Relaxed crystal structures

BaPtTe (P213), relaxed in r2SCAN+rVV10:
{"group": "P2_13", "cell": {"a": 7.106}, "sites": [["Ba", "4a", 0.1808, 0.1808, 0.1808], ["Pt", "4a", 0.4262, 0.4262, 0.4262], ["Te", "4a", 0.7978, 0.7978, 0.7978]]}

AcPtSb (F-43m), relaxed in r2SCAN+rVV10:
{"group": "F-43m", "cell": {"a": 7}, "sites": [["Ac", "4a", 0, 0, 0], ["Sb", "4b", 0.5, 0.5, 0.5], ["Pt", "4c", 0.25, 0.25, 0.25]]}

AcPtSb (P213), relaxed in r2SCAN+rVV10:
{"group": "P2_13", "cell": {"a": 7.01}, "sites": [["Ac", "4a", 0.2154, 0.2154, 0.2154], ["Pt", "4a", 0.4541, 0.4541, 0.4541], ["Sb", "4a", 0.7769, 0.7769, 0.7769]]}

PaPtTl (F-43m), relaxed in PBEsol:
{"group": "F-43m", "cell": {"a": 6.627}, "sites": [["Pa", "4a", 0, 0, 0], ["Tl", "4b", 0.5, 0.5, 0.5], ["Pt", "4c", 0.25, 0.25, 0.25]]}

PbPtTe (Pca21), relaxed in r2SCAN+rVV10:
{"group": "Pca2_1", "cell": {"a": 6.635, "b": 6.615, "c": 6.643}, "sites": [["Pt", "4a", -0.007, 0.2583, 0], ["Pb", "4a", 0.1363, 0.12, 0.3662], ["Te", "4a", 0.1252, 0.6253, 0.1296]]}

RbPtBi (P213), relaxed in PBEsol:
{"group": "P2_13", "cell": {"a": 7.332}, "sites": [["Rb", "4a", 0.1424, 0.1424, 0.1424], ["Pt", "4a", 0.4038, 0.4038, 0.4038], ["Bi", "4a", 0.839, 0.839, 0.839]]}

HfPtPb (F-43m), relaxed in r2SCAN+rVV10:
{"group": "F-43m", "cell": {"a": 6.41}, "sites": [["Hf", "4a", 0, 0, 0], ["Pb", "4b", 0.5, 0.5, 0.5], ["Pt", "4c", 0.25, 0.25, 0.25]]}

NpPtSn (F-43m), relaxed in r2SCAN+rVV10:
{"group": "F-43m", "cell": {"a": 6.662}, "sites": [["Np", "4a", 0, 0, 0], ["Sn", "4b", 0.5, 0.5, 0.5], ["Pt", "4c", 0.25, 0.25, 0.25]]}

NpPtBi (F-43m), relaxed in r2SCAN:
{"group": "F-43m", "cell": {"a": 6.809}, "sites": [["Np", "4a", 0, 0, 0], ["Bi", "4b", 0.5, 0.5, 0.5], ["Pt", "4c", 0.25, 0.25, 0.25]]}

PuPtPb (F-43m), relaxed in r2SCAN:
{"group": "F-43m", "cell": {"a": 6.78}, "sites": [["Pu", "4a", 0, 0, 0], ["Pb", "4b", 0.5, 0.5, 0.5], ["Pt", "4c", 0.25, 0.25, 0.25]]}

NpPtSb (F-43m), relaxed in r2SCAN+rVV10:
{"group": "F-43m", "cell": {"a": 6.656}, "sites": [["Np", "4a", 0, 0, 0], ["Sb", "4b", 0.5, 0.5, 0.5], ["Pt", "4c", 0.25, 0.25, 0.25]]}
